Relaxed structures: C2 BaTi2O5(10-1) on I4/mmm Th2N2Te(103)

1 cell of BaTi2O5(10-1) on 2 of Th2N2Te(103), with [010] along [010]; the film is strained by +4.6% and +3.3% in the plane and −2.9% along its normal. The learned potential PET-MAD placed the film on the substrate, for up to three pairs of terminations. DFT then relaxed up to 6 Å on each side of the interface, with the rest of the substrate held and the rest of the film rigid, and the same atoms of each slab alone.

The interface (15 Ba, 28 N, 75 O, 14 Te, 28 Th and 30 Ti atoms), relaxed in r2SCAN+rVV10:
190
Lattice="4.0962 0 0 0 17.9514 0 0 0 56" pbc="T T F"
N 2.045 3.985 7.054
N 4.093 12.961 7.054
Th 4.09 4.74 7.745
Th 2.042 13.716 7.745
Th 2.039 1.733 7.797
Te 2.053 7.841 7.806
Th 4.087 10.709 7.797
Te 0.005 16.817 7.806
N 4.093 2.583 8.514
N 2.045 11.559 8.514
N 2.048 1.248 10.007
N 0 10.223 10.007
Te 2.058 5.013 10.702
Th 4.092 7.956 10.693
Te 0.01 13.989 10.702
Th 2.043 16.932 10.693
Th 4.09 2.04 10.817
Th 2.042 11.015 10.817
N 2.047 8.823 11.491
N 4.095 17.799 11.491
N 0 7.429 12.959
N 2.048 16.405 12.959
Te 2.048 2.24 13.706
Th 0 5.196 13.672
Th 2.048 8.261 13.74
Te 0 11.216 13.706
Th 2.048 14.172 13.672
Th 0 17.236 13.74
N 2.048 6.027 14.453
N 0 15.003 14.453
N 0 4.625 15.945
N 2.048 13.601 15.945
Th 0 2.392 16.658
Th 2.048 5.457 16.726
Te 0 8.412 16.692
Th 2.048 11.368 16.658
Th 0 14.432 16.726
Te 2.048 17.388 16.692
N 2.048 3.223 17.439
N 0 12.199 17.439
N 0 1.821 18.931
N 2.048 10.797 18.931
Th 2.048 8.564 19.644
Th 0 17.539 19.644
Th 2.048 2.653 19.712
Te 0 5.608 19.678
Th 0 11.628 19.712
Te 2.048 14.584 19.678
N 2.048 0.419 20.424
N 0 9.395 20.424
N 2.052 7.872 21.926
N 4.088 17.037 21.921
Te 2.026 11.748 22.464
Th 4.079 14.809 22.586
Th 0.005 8.769 22.679
Th 2.039 17.844 22.733
Te 0.008 2.945 22.758
Th 2.057 5.724 22.826
N 2.03 15.631 23.436
N 0.008 6.543 23.622
N 4.067 14.041 24.709
Th 4.052 11.846 25.16
N 2.054 5.225 25.3
Te 2.048 8.984 25.387
Te 0.004 0.229 25.51
Th 2.018 14.923 25.723
Th 2.046 2.889 25.814
Th 0.024 6.264 25.873
N 2.006 12.545 26.002
N 0.006 3.431 26.925
O 4.073 15.348 27.031
O 4.058 11.398 27.418
Ti 1.966 11.632 27.652
O 2.098 1.899 28.018
O 1.92 7.04 28.101
Ti 3.976 1.831 28.295
Ti 3.976 16.126 28.614
O 2.037 15.916 28.699
O 1.979 9.946 28.771
O 1.982 12.873 28.886
Ba 1.973 4.549 28.97
O 4.076 0.028 29.08
Ti 1.984 8.259 29.376
O 4.077 2.722 29.908
O 3.998 8.221 29.891
O 4.05 14.752 29.93
Ba 4 11.259 30.198
Ti 1.987 14.576 30.179
O 4.05 5.451 30.25
Ba 1.957 0.51 31.113
Ti 0.042 6.915 31.319
O 1.946 7.341 31.26
O 1.976 15.809 31.443
O 2.091 3.846 31.534
O 2.05 13.126 31.454
Ti 3.868 3.928 31.609
O 1.984 10.177 31.618
O 4.029 5.565 32.748
Ti 1.815 11.896 32.843
O 4.022 17.899 32.828
O 4.043 8.403 32.922
Ti 2.019 8.909 32.935
O 0.037 11.876 32.858
O 4.074 2.671 32.995
Ba 4.001 15.03 33.007
Ti 4.032 1.087 34.119
O 1.996 10.277 34.089
O 1.995 7.274 34.246
Ba 1.946 4.143 34.324
O 2.021 13.122 34.323
O 1.996 1.019 34.397
Ti 4.038 7.207 34.526
O 1.996 15.97 34.555
Ba 4.003 11.212 35.641
O 4.075 5.625 35.655
Ti 2.014 17.337 35.712
O 4.043 17.84 35.723
O 4.024 8.345 35.818
O 0.037 14.348 35.821
Ti 1.817 14.351 35.805
O 4.034 2.696 35.859
O 1.988 16.131 37.11
O 1.995 0.989 37.248
O 2.083 4.483 37.154
Ti 3.864 4.482 37.169
O 1.974 10.485 37.154
Ti 4.067 1.494 37.261
Ba 1.953 7.616 37.334
O 2.026 13.208 37.321
O 4.044 2.863 38.415
Ti 1.984 11.624 38.445
O 4.069 5.708 38.65
Ba 3.994 14.68 38.65
O 4.043 17.811 38.572
O 4.045 11.556 38.723
O 4.044 8.556 38.881
Ti 1.99 17.744 38.852
Ba 1.954 3.797 39.967
Ti 4.062 9.923 40.038
O 1.995 10.426 40.049
O 2.027 16.162 39.981
O 1.976 0.931 40.144
O 2.085 6.934 40.147
Ti 3.865 6.937 40.132
O 1.986 13.233 40.185
O 4.036 8.716 41.436
O 4.022 3.071 41.48
O 0.035 15.02 41.48
Ti 1.815 15.019 41.495
O 4.074 5.794 41.647
O 4.043 11.526 41.574
Ti 2.019 12.031 41.587
Ba 4.001 0.202 41.66
O 1.996 13.4 42.741
Ti 4.032 4.21 42.771
O 1.995 10.397 42.898
O 1.996 4.142 43.049
Ba 1.946 7.266 42.976
O 2.021 16.245 42.976
O 1.996 1.142 43.207
Ti 4.038 10.33 43.178
O 4.07 8.744 44.188
Ba 4.008 14.317 44.173
Ti 2.055 2.562 44.374
O 4.025 2.984 44.379
O 4.035 5.749 44.424
O 4.029 11.464 44.51
O 0.049 17.449 44.494
Ti 1.798 17.577 44.473
O 1.982 1.232 45.654
O 2.058 7.602 45.695
Ti 3.892 7.639 45.754
O 1.985 13.62 45.839
O 1.959 4.103 45.887
Ti 0.042 4.589 45.883
Ba 1.951 10.634 46.086
O 2.033 16.411 46.139
O 4.049 6.049 46.995
Ti 1.997 14.843 47.015
O 4.065 8.798 47.111
O 4.013 3.233 47.294
Ba 4.016 0.559 47.354
O 4.052 14.821 47.396
Ti 2 3.285 47.851
O 4.046 11.989 47.869
Ba 1.958 6.912 48.319
O 1.977 1.627 48.482
Ti 4.047 13.461 48.629
O 2.003 13.835 48.85
O 1.984 4.587 48.977

The strained slab of C2 BaTi2O5(10-1) alone (15 Ba, 75 O and 30 Ti atoms), relaxed in r2SCAN+rVV10:
120
Lattice="4.0962 0 0 0 17.9514 0 0 0 35.84" pbc="T T F"
O 0.104 11.516 6.994
O 4.061 17.741 7.333
Ti 1.849 11.533 7.398
O 2.141 1.717 8.213
O 1.971 7.105 8.268
Ti 3.841 1.27 8.455
O 1.982 10.069 8.517
O 2.047 15.996 8.513
O 1.984 12.827 8.558
Ti 3.845 16.423 8.578
Ba 1.962 4.513 8.767
Ti 1.996 8.359 9.376
O 4.059 14.742 9.637
O 0.022 2.747 9.801
O 3.854 17.862 9.757
O 3.996 8.35 9.877
Ba 3.954 11.404 10.003
Ti 1.907 14.588 9.959
O 4.039 5.459 10.072
Ti 0.03 6.922 11.188
O 1.935 7.353 11.183
O 1.999 13.082 11.23
Ba 1.881 0.773 11.268
O 1.947 15.752 11.257
O 2.08 3.866 11.37
Ti 3.865 3.926 11.391
O 1.954 10.184 11.455
O 4.024 5.596 12.597
O 0.004 11.912 12.717
Ti 1.782 11.917 12.702
O 3.989 17.921 12.686
O 4.009 8.424 12.78
Ti 1.985 8.93 12.793
O 4.04 2.692 12.853
Ba 3.968 15.051 12.866
O 1.962 10.299 13.947
Ti 3.998 1.108 13.977
O 1.961 7.295 14.104
Ba 1.912 4.164 14.182
O 1.987 13.143 14.182
O 1.963 1.04 14.255
Ti 4.004 7.228 14.384
O 1.962 15.991 14.413
O 4.041 5.646 15.513
Ba 3.969 11.233 15.499
Ti 1.98 17.358 15.57
O 4.009 17.862 15.581
O 4 2.717 15.718
O 3.991 8.366 15.676
O 0.003 14.37 15.679
Ti 1.783 14.372 15.664
O 2.05 4.504 17.012
Ti 3.83 4.503 17.027
O 1.941 10.506 17.012
O 1.954 16.152 16.968
O 1.961 1.01 17.106
Ti 4.033 1.516 17.119
Ba 1.919 7.637 17.192
O 1.992 13.229 17.179
O 4.01 2.884 18.273
Ti 1.95 11.645 18.303
O 4.01 17.832 18.43
O 4.035 5.729 18.508
Ba 3.96 14.701 18.508
O 4.011 11.578 18.581
O 4.01 8.577 18.739
Ti 1.956 17.765 18.71
Ba 1.921 3.819 19.825
O 1.993 16.183 19.839
Ti 4.028 9.944 19.896
O 1.961 10.447 19.907
O 1.942 0.952 20.002
O 2.051 6.955 20.005
Ti 3.832 6.958 19.99
O 1.952 13.255 20.044
O 3.989 3.092 21.338
O 4.003 8.737 21.295
O 0.002 15.041 21.338
O 4.009 11.547 21.432
Ti 1.985 12.053 21.445
Ti 1.782 15.04 21.354
Ba 3.968 0.223 21.518
O 4.04 5.815 21.505
Ti 3.998 4.231 22.629
O 1.962 13.421 22.599
Ba 1.912 7.287 22.834
O 1.961 10.418 22.756
O 1.987 16.266 22.834
O 1.963 4.163 22.908
Ti 4.004 10.351 23.036
O 1.962 1.163 23.065
O 4.036 8.765 24.046
Ba 3.974 14.338 24.032
Ti 2.022 2.583 24.233
O 3.992 3.005 24.237
O 4.001 5.77 24.282
Ti 1.764 17.598 24.331
O 3.995 11.485 24.368
O 0.015 17.47 24.352
O 1.949 1.253 25.513
O 2.025 7.623 25.553
Ti 3.858 7.661 25.612
O 1.926 4.124 25.745
Ti 0.008 4.61 25.741
O 1.951 13.641 25.697
Ba 1.917 10.655 25.944
O 1.999 16.432 25.997
O 4.015 6.071 26.853
Ti 1.964 14.864 26.873
O 4.032 8.819 26.969
Ba 3.982 0.581 27.212
O 3.979 3.254 27.152
O 4.018 14.842 27.254
Ti 1.967 3.306 27.709
O 4.013 12.01 27.727
Ba 1.924 6.933 28.177
O 1.944 1.648 28.34
Ti 4.013 13.482 28.487
O 1.969 13.856 28.708
O 1.95 4.609 28.835

The interface (15 Ba, 28 N, 75 O, 14 Te, 28 Th and 30 Ti atoms), relaxed in r2SCAN+rVV10:
190
Lattice="4.0962 0 0 0 17.9514 0 0 0 56" pbc="T T F"
N 2.045 3.985 6.737
N 4.093 12.961 6.737
Th 4.09 4.74 7.428
Th 2.042 13.716 7.428
Th 2.039 1.733 7.48
Te 2.053 7.841 7.489
Th 4.087 10.709 7.48
Te 0.005 16.817 7.489
N 4.093 2.583 8.196
N 2.045 11.559 8.196
N 2.048 1.248 9.69
N 0 10.223 9.69
Te 2.058 5.013 10.385
Th 4.092 7.956 10.376
Te 0.01 13.989 10.385
Th 2.043 16.932 10.376
Th 4.09 2.04 10.499
Th 2.042 11.015 10.499
N 2.047 8.823 11.174
N 4.095 17.799 11.174
N 0 7.429 12.643
N 2.048 16.405 12.643
Te 2.048 2.24 13.389
Th 0 5.196 13.355
Th 2.048 8.261 13.423
Te 0 11.216 13.389
Th 2.048 14.172 13.355
Th 0 17.236 13.423
N 2.048 6.027 14.136
N 0 15.003 14.136
N 0 4.625 15.628
N 2.048 13.601 15.628
Th 0 2.392 16.341
Th 2.048 11.368 16.341
Th 2.048 5.457 16.409
Te 0 8.412 16.375
Th 0 14.432 16.409
Te 2.048 17.388 16.375
N 2.048 3.223 17.122
N 0 12.199 17.122
N 0 1.821 18.614
N 2.048 10.797 18.614
Th 2.048 8.564 19.327
Th 0 17.539 19.327
Th 2.048 2.653 19.395
Te 0 5.608 19.361
Th 0 11.628 19.395
Te 2.048 14.584 19.361
N 2.048 0.419 20.108
N 0 9.395 20.108
N 2.017 8.048 21.604
N 0.038 16.938 21.604
Th 1.989 5.83 22.239
Te 3.981 2.812 22.342
Te 2.078 11.828 22.329
Th 4.065 8.93 22.391
Th 0.108 14.69 22.397
Th 2.094 17.748 22.367
N 4.033 6.657 23.074
N 2.149 15.563 23.153
N 1.885 5.113 24.453
N 0.191 14.164 24.674
Th 1.678 3.006 25.155
Th 4.083 6.196 25.297
Te 2.021 9.139 25.314
Te 3.589 0.195 25.357
Th 2.228 14.971 25.476
Th 0.269 12.03 25.604
N 2.32 12.8 26.1
N 3.692 3.735 26.207
O 2.332 6.322 26.8
O 1.553 2.583 27.541
O 0.809 15.278 27.604
Ti 3.235 3.112 27.921
O 0.575 12.451 28.22
Ba 1.065 17.936 28.298
O 0.505 6.669 28.441
Ti 2.716 6.333 28.464
Ti 0.728 14.106 28.903
O 2.878 4.581 29.084
O 3.345 1.812 29.449
Ba 2.693 11.284 29.404
O 2.826 14.205 29.426
O 2.658 7.964 29.543
O 3.065 17.062 29.682
Ti 0.678 7.945 29.86
O 0.714 9.646 30.65
O 0.803 15.148 30.762
Ti 3.021 15.627 30.785
Ba 0.846 3.811 30.87
O 1.146 0.75 30.992
Ti 2.917 0.68 30.97
O 0.725 6.808 31.136
O 0.799 12.377 31.063
O 2.983 16.939 32.206
O 2.888 4.688 32.301
Ti 0.6 10.731 32.276
O 2.937 10.669 32.303
O 3.047 1.962 32.444
Ti 0.894 13.664 32.376
O 2.887 14.15 32.363
Ba 2.803 7.567 32.603
O 0.858 12.274 33.543
Ti 2.894 3.513 33.573
O 0.857 15.277 33.7
Ba 0.808 0.456 33.778
O 0.883 9.429 33.778
O 0.859 3.58 33.852
O 0.858 6.581 34.009
Ti 2.9 15.344 33.98
Ba 2.865 11.339 35.095
O 2.937 16.926 35.109
O 2.905 4.711 35.177
Ti 0.876 5.214 35.166
O 2.896 1.903 35.314
Ti 0.679 8.2 35.26
O 2.995 8.203 35.275
O 2.886 14.206 35.272
O 0.945 0.117 36.608
Ti 2.726 0.118 36.623
O 0.85 6.42 36.565
O 0.836 12.066 36.608
Ti 2.929 3.105 36.715
O 0.857 3.611 36.702
O 0.888 9.343 36.775
Ba 0.815 14.935 36.788
O 2.906 1.736 37.869
Ti 0.846 10.927 37.899
O 2.905 4.74 38.026
Ba 2.856 7.871 38.104
O 2.931 16.843 38.104
O 2.907 10.995 38.178
Ti 0.852 4.807 38.306
O 2.906 13.995 38.335
Ba 0.816 0.802 39.421
O 0.889 6.389 39.435
O 0.857 12.125 39.503
Ti 2.924 12.628 39.492
O 0.838 3.669 39.598
O 0.848 9.318 39.64
O 0.947 15.617 39.601
Ti 2.727 15.614 39.585
O 2.884 1.529 40.934
Ti 0.677 7.532 40.95
O 2.993 7.531 40.934
O 2.898 13.835 40.891
Ti 0.881 10.52 41.041
O 2.905 11.025 41.028
Ba 2.863 4.398 41.114
O 2.936 16.757 41.101
Ti 2.894 0.39 42.225
O 0.858 9.151 42.195
O 0.883 6.306 42.43
O 0.857 12.154 42.352
Ba 0.808 15.285 42.43
O 0.859 0.457 42.504
Ti 2.9 12.221 42.632
O 0.858 3.458 42.661
Ba 2.852 8.181 43.681
Ti 0.896 2.098 43.828
O 2.977 13.755 43.782
O 2.903 1.57 43.854
O 2.873 11.016 43.859
Ti 0.672 5.071 43.989
O 3.012 5.112 43.964
O 2.911 16.654 43.981
O 0.858 3.388 45.125
O 0.824 9.02 45.199
O 0.989 14.936 45.239
Ti 2.759 15.057 45.208
Ba 0.774 11.907 45.293
Ti 3.059 0.075 45.418
O 0.825 0.494 45.393
O 0.905 6.239 45.552
Ti 0.802 7.9 46.483
O 2.953 16.536 46.514
O 2.89 1.393 46.765
Ba 2.886 4.173 46.82
O 2.774 11.036 46.827
O 3.026 13.832 46.839
O 2.958 7.901 46.907
Ti 0.879 1.389 47.344
O 0.853 3.059 47.942
Ba 0.87 15.662 47.893
O 0.928 9.154 48.019
Ti 2.784 9.628 48.007
Ti 2.734 12.427 48.123
O 1.051 12.825 48.435
O 0.867 0.121 48.49
O 2.965 10.867 49.266

The strained slab of C2 BaTi2O5(10-1) alone (15 Ba, 75 O and 30 Ti atoms), relaxed in r2SCAN+rVV10:
120
Lattice="4.0962 0 0 0 17.9514 0 0 0 35.84" pbc="T T F"
O 2.97 4.913 6.761
O 1.043 2.975 7.602
O 0.851 15.649 7.552
Ti 2.731 3.372 7.893
Ti 2.782 6.164 8.018
O 0.925 6.638 7.997
Ba 0.868 0.142 8.131
O 0.841 12.716 8.087
Ti 0.87 14.383 8.701
O 2.95 7.881 9.101
O 3.022 1.964 9.191
O 2.754 4.758 9.198
Ba 2.878 11.583 9.211
O 2.881 14.382 9.274
Ti 0.804 7.901 9.526
O 2.95 17.206 9.502
O 0.898 9.567 10.451
O 0.817 15.289 10.631
Ti 3.054 15.717 10.601
Ba 0.767 3.861 10.729
Ti 2.759 0.731 10.815
O 0.983 0.843 10.785
O 0.82 6.784 10.813
O 0.855 12.402 10.9
Ti 0.67 10.722 12.041
O 2.908 17.086 12.029
O 3.009 10.681 12.051
O 2.965 2.03 12.242
O 2.868 4.769 12.157
Ti 0.891 13.697 12.199
O 2.897 14.226 12.169
Ba 2.848 7.593 12.34
Ti 2.889 3.564 13.39
O 0.853 12.325 13.359
O 0.852 15.329 13.517
Ba 0.803 0.508 13.594
O 0.878 9.48 13.594
O 0.854 3.632 13.668
O 0.853 6.632 13.825
Ti 2.895 15.396 13.796
Ba 2.86 11.391 14.912
O 2.932 16.978 14.926
O 2.9 4.762 14.993
Ti 0.871 5.265 14.982
O 2.891 1.955 15.13
Ti 0.674 8.252 15.076
O 2.99 8.254 15.091
O 2.882 14.257 15.088
O 0.941 0.168 16.424
Ti 2.721 0.169 16.44
O 0.845 6.472 16.381
O 0.832 12.117 16.424
Ti 2.924 3.157 16.532
O 0.852 3.662 16.518
O 0.883 9.394 16.592
Ba 0.81 14.986 16.604
O 2.901 1.788 17.686
Ti 0.841 10.979 17.716
O 2.901 4.792 17.843
Ba 2.851 7.922 17.92
O 2.926 16.895 17.92
O 2.902 11.046 17.994
Ti 0.847 4.859 18.122
O 2.901 14.047 18.151
Ba 0.812 0.854 19.238
O 0.884 6.441 19.252
O 0.852 12.176 19.319
Ti 2.919 12.679 19.308
O 0.834 3.72 19.414
O 0.942 15.668 19.417
Ti 2.723 15.666 19.402
O 0.843 9.369 19.456
O 2.893 13.886 20.707
O 2.88 1.58 20.75
Ti 0.673 7.583 20.766
O 2.989 7.582 20.75
O 2.9 11.076 20.844
Ba 2.859 4.449 20.93
Ti 0.876 10.571 20.858
O 2.931 16.809 20.918
Ti 2.889 0.442 22.042
O 0.853 9.202 22.012
O 0.878 6.358 22.246
O 0.852 12.206 22.169
Ba 0.803 15.337 22.246
O 0.854 0.509 22.32
Ti 2.895 12.273 22.448
O 0.853 3.51 22.477
Ba 2.847 8.232 23.497
Ti 0.891 2.149 23.644
O 2.973 13.806 23.599
O 2.898 1.622 23.671
O 2.868 11.067 23.675
Ti 0.667 5.122 23.805
O 3.008 5.163 23.78
O 2.907 16.706 23.797
O 0.853 3.439 24.942
O 0.82 9.072 25.015
Ti 2.755 15.109 25.024
Ba 0.769 11.959 25.109
O 0.985 14.988 25.056
Ti 3.054 0.126 25.235
O 0.82 0.546 25.21
O 0.9 6.291 25.368
Ti 0.797 7.951 26.299
O 2.948 16.588 26.33
O 2.885 1.444 26.581
Ba 2.881 4.225 26.637
O 2.769 11.087 26.643
O 2.954 7.952 26.723
O 3.021 13.883 26.655
Ti 0.875 1.44 27.16
Ba 0.865 15.713 27.709
O 0.849 3.111 27.758
O 0.923 9.205 27.835
Ti 2.779 9.679 27.823
Ti 2.729 12.478 27.939
O 0.862 0.173 28.306
O 1.046 12.877 28.251
O 2.96 10.918 29.082

The interface (15 Ba, 28 N, 75 O, 14 Te, 28 Th and 30 Ti atoms), relaxed in r2SCAN+rVV10:
190
Lattice="4.0962 0 0 0 17.9514 0 0 0 56" pbc="T T F"
N 2.045 3.985 6.733
N 4.093 12.961 6.733
Th 4.09 4.74 7.423
Th 2.042 13.716 7.423
Th 2.039 1.733 7.475
Te 2.053 7.841 7.484
Th 4.087 10.709 7.475
Te 0.005 16.817 7.484
N 4.093 2.583 8.192
N 2.045 11.559 8.192
N 2.048 1.248 9.686
N 0 10.223 9.686
Te 2.058 5.013 10.381
Th 4.092 7.956 10.372
Te 0.01 13.989 10.381
Th 2.043 16.932 10.372
Th 4.09 2.04 10.495
Th 2.042 11.015 10.495
N 2.047 8.823 11.17
N 4.095 17.799 11.17
N 0 7.429 12.638
N 2.048 16.405 12.638
Te 2.048 2.24 13.385
Th 0 5.196 13.351
Th 2.048 8.261 13.419
Te 0 11.216 13.385
Th 2.048 14.172 13.351
Th 0 17.236 13.419
N 2.048 6.027 14.131
N 0 15.003 14.131
N 0 4.625 15.624
N 2.048 13.601 15.624
Th 0 2.392 16.337
Th 2.048 11.368 16.337
Th 2.048 5.457 16.405
Te 0 8.412 16.371
Th 0 14.432 16.405
Te 2.048 17.388 16.371
N 2.048 3.223 17.117
N 0 12.199 17.117
N 0 1.821 18.61
N 2.048 10.797 18.61
Th 2.048 8.564 19.323
Th 0 17.539 19.323
Th 2.048 2.653 19.391
Te 0 5.608 19.357
Th 0 11.628 19.391
Te 2.048 14.584 19.357
N 2.048 0.419 20.103
N 0 9.395 20.103
N 2.09 8.031 21.585
N 4.052 16.944 21.599
Te 0.038 2.77 22.303
Th 2.139 5.794 22.306
Th 3.991 14.752 22.319
Th 0.048 8.82 22.378
Te 1.94 11.813 22.357
Th 2.004 17.818 22.377
N 0.091 6.638 23.029
N 1.948 15.536 23.13
N 2.214 5.354 24.559
N 3.919 14.112 24.659
Th 3.832 11.837 25.167
Te 0.094 17.823 25.232
Th 2.269 3.168 25.274
Th 0.121 6.122 25.392
Te 1.935 9.079 25.421
Th 1.877 14.996 25.382
N 0.245 3.913 25.725
N 1.778 12.602 25.901
O 2.729 3.196 27.639
O 3.283 6.188 27.738
O 3.736 12.046 27.658
Ti 1.688 12.577 27.743
O 1.771 14.302 28.037
Ba 3.124 0.74 28.267
Ti 3.096 4.598 28.63
O 1.612 11.095 29.079
O 1.235 4.793 29.179
Ba 1.279 7.542 29.199
Ti 3.582 11.067 29.405
O 1.115 1.891 29.506
O 1.234 17.086 29.453
O 3.558 9.473 30.339
Ba 3.329 15.214 30.297
O 3.289 3.859 30.521
Ti 1.151 3.342 30.579
O 3.533 12.341 30.561
Ti 1.069 0.319 30.787
O 3.33 0.344 30.847
O 3.345 6.729 30.764
O 1.456 8.471 31.945
O 1.319 14.494 31.909
O 1.265 2.233 32.042
Ti 3.209 8.4 31.989
O 1.27 4.983 32.073
Ti 3.378 5.429 32.096
Ba 1.362 11.659 32.226
O 1.285 17.217 32.343
O 3.363 6.838 33.251
Ti 1.304 15.598 33.281
O 3.363 3.834 33.408
Ba 3.314 0.703 33.486
O 3.389 9.682 33.485
O 3.365 15.531 33.559
Ti 1.31 3.767 33.688
O 3.364 12.53 33.716
O 1.347 2.185 34.817
Ba 1.274 7.772 34.803
Ti 3.382 13.898 34.874
O 1.315 14.401 34.885
O 1.296 4.906 34.98
O 1.405 10.909 34.982
Ti 3.185 10.911 34.967
O 1.306 17.208 35.021
Ti 1.135 1.042 36.331
O 3.451 1.044 36.315
O 3.342 7.045 36.315
O 3.356 12.691 36.272
O 3.363 15.501 36.409
Ti 1.339 16.006 36.423
Ba 3.321 4.176 36.495
O 3.394 9.768 36.483
Ti 3.352 8.184 37.607
O 1.315 17.375 37.577
O 1.315 14.371 37.734
O 1.341 2.268 37.811
Ba 1.266 11.241 37.812
O 1.316 8.117 37.885
O 1.316 5.116 38.043
Ti 3.358 14.304 38.014
Ba 3.322 0.358 39.129
O 3.395 12.722 39.143
Ti 1.333 6.483 39.2
O 3.363 6.986 39.211
Ti 1.137 3.497 39.293
O 3.453 3.494 39.308
O 3.354 9.794 39.347
O 3.344 15.443 39.306
O 1.308 5.277 40.598
O 1.403 11.581 40.641
O 1.294 17.583 40.641
O 1.315 8.086 40.736
Ti 3.387 8.592 40.749
Ti 3.183 11.579 40.657
O 1.346 2.354 40.809
Ba 1.273 14.713 40.821
Ti 1.304 0.77 41.933
O 3.363 9.96 41.903
Ba 3.314 3.826 42.138
O 3.363 6.957 42.06
O 3.389 12.805 42.137
O 3.365 0.703 42.211
Ti 1.31 6.89 42.34
O 3.364 15.653 42.369
O 1.347 5.308 43.469
Ba 1.274 10.895 43.455
Ti 3.382 17.02 43.526
O 1.315 17.524 43.537
O 1.296 8.028 43.632
O 1.405 14.031 43.634
Ti 3.185 14.034 43.619
O 1.306 2.38 43.673
Ti 1.158 4.09 44.934
O 3.468 4.133 44.94
O 3.351 15.766 44.859
O 3.329 0.652 45.127
Ti 1.421 1.078 45.099
Ba 3.311 7.253 45.055
O 3.32 10.208 45.057
O 3.403 12.87 45.088
O 1.331 2.536 46.219
Ba 1.25 14.554 46.318
Ti 3.397 11.364 46.359
O 1.289 17.607 46.445
O 1.395 5.234 46.508
O 1.268 8.09 46.564
O 1.254 11.213 46.689
Ti 3.391 17.603 46.949
Ba 3.345 3.451 47.532
Ti 1.463 9.519 47.732
O 3.272 9.926 47.783
O 3.342 13.124 47.757
O 3.37 15.892 47.796
Ti 1.122 6.736 47.867
O 3.365 0.907 48.06
O 3.513 6.291 48.082
Ti 3.235 14.425 48.916
O 1.321 8.202 49.001
O 1.485 14.442 49.32

The strained slab of C2 BaTi2O5(10-1) alone (15 Ba, 75 O and 30 Ti atoms), relaxed in r2SCAN+rVV10:
120
Lattice="4.0962 0 0 0 17.9514 0 0 0 35.84" pbc="T T F"
O 3.348 3.43 7.004
O 3.367 12.101 7.131
Ti 1.316 12.489 7.346
O 3.343 6.385 7.496
Ba 3.325 1.069 7.677
Ti 3.368 4.724 8.139
O 1.315 13.949 8.129
O 1.32 11.135 8.583
O 1.284 4.769 8.693
Ba 1.29 7.452 8.662
O 1.335 17.165 8.851
O 1.318 1.946 8.977
Ti 3.365 11.084 8.957
O 3.397 9.511 9.818
Ba 3.32 15.29 9.901
Ti 1.405 3.407 10.089
O 3.327 3.901 10.081
O 3.351 12.303 10.14
Ti 1.167 0.357 10.224
O 3.427 0.4 10.278
O 3.355 6.757 10.329
O 1.311 2.244 11.545
Ti 3.17 8.363 11.518
O 1.418 8.488 11.474
O 1.3 14.475 11.462
O 1.295 4.999 11.6
Ti 3.424 5.419 11.611
Ba 1.28 11.635 11.801
O 1.339 17.192 11.781
O 3.364 6.849 12.771
Ti 1.304 15.61 12.801
O 3.363 3.846 12.928
Ba 3.314 0.715 13.006
O 3.389 9.694 13.005
O 3.365 15.543 13.079
Ti 1.31 3.779 13.208
O 3.364 12.542 13.237
O 1.347 2.197 14.337
Ba 1.274 7.784 14.323
Ti 3.382 13.909 14.394
O 1.315 14.412 14.405
O 1.296 4.917 14.5
O 1.405 10.921 14.503
Ti 3.185 10.923 14.488
O 1.306 17.22 14.541
O 3.452 1.055 15.836
O 3.343 7.057 15.836
O 3.356 12.703 15.792
Ti 1.136 1.054 15.851
O 3.363 15.512 15.93
Ti 1.339 16.018 15.943
Ba 3.321 4.188 16.015
O 3.394 9.78 16.003
Ti 3.352 8.196 17.127
O 1.316 17.387 17.097
O 1.341 2.28 17.332
Ba 1.266 11.252 17.332
O 1.315 14.383 17.254
O 1.317 8.129 17.405
Ti 3.358 14.316 17.534
O 1.316 5.128 17.563
Ba 3.323 0.37 18.649
Ti 1.334 6.495 18.72
O 3.363 6.998 18.731
O 3.395 12.734 18.663
Ti 1.137 3.509 18.814
O 3.453 3.506 18.828
O 3.344 15.454 18.826
O 3.354 9.806 18.868
O 1.308 5.288 20.119
O 1.404 11.592 20.162
Ti 3.184 11.591 20.177
O 1.294 17.594 20.162
O 1.346 2.366 20.329
O 1.315 8.098 20.256
Ti 3.387 8.604 20.269
Ba 1.273 14.725 20.341
O 3.364 9.972 21.423
Ti 1.304 0.782 21.453
O 3.363 6.969 21.58
O 3.365 0.714 21.732
Ba 3.314 3.838 21.658
O 3.389 12.817 21.658
Ti 1.31 6.902 21.86
O 3.364 15.665 21.889
O 1.347 5.32 22.989
Ba 1.274 10.907 22.975
Ti 3.382 17.032 23.046
Ti 3.185 14.046 23.14
O 1.315 17.535 23.057
O 1.306 2.391 23.194
O 1.296 8.04 23.152
O 1.405 14.043 23.155
O 3.351 15.778 24.379
Ti 1.158 4.101 24.454
O 3.469 4.145 24.46
O 3.329 0.664 24.647
Ti 1.422 1.09 24.619
Ba 3.312 7.264 24.576
O 3.32 10.219 24.578
O 3.404 12.882 24.608
O 1.331 2.548 25.739
Ba 1.251 14.566 25.839
Ti 3.397 11.376 25.879
O 1.395 5.246 26.029
O 1.289 17.619 25.965
O 1.268 8.101 26.084
O 1.254 11.225 26.209
Ti 3.391 17.615 26.47
Ba 3.345 3.463 27.052
Ti 1.463 9.531 27.253
O 3.272 9.938 27.303
O 3.343 13.136 27.277
O 3.37 15.904 27.317
Ti 1.122 6.748 27.387
O 3.365 0.919 27.58
O 3.514 6.303 27.602
Ti 3.235 14.437 28.436
O 1.321 8.214 28.521
O 1.486 14.453 28.84
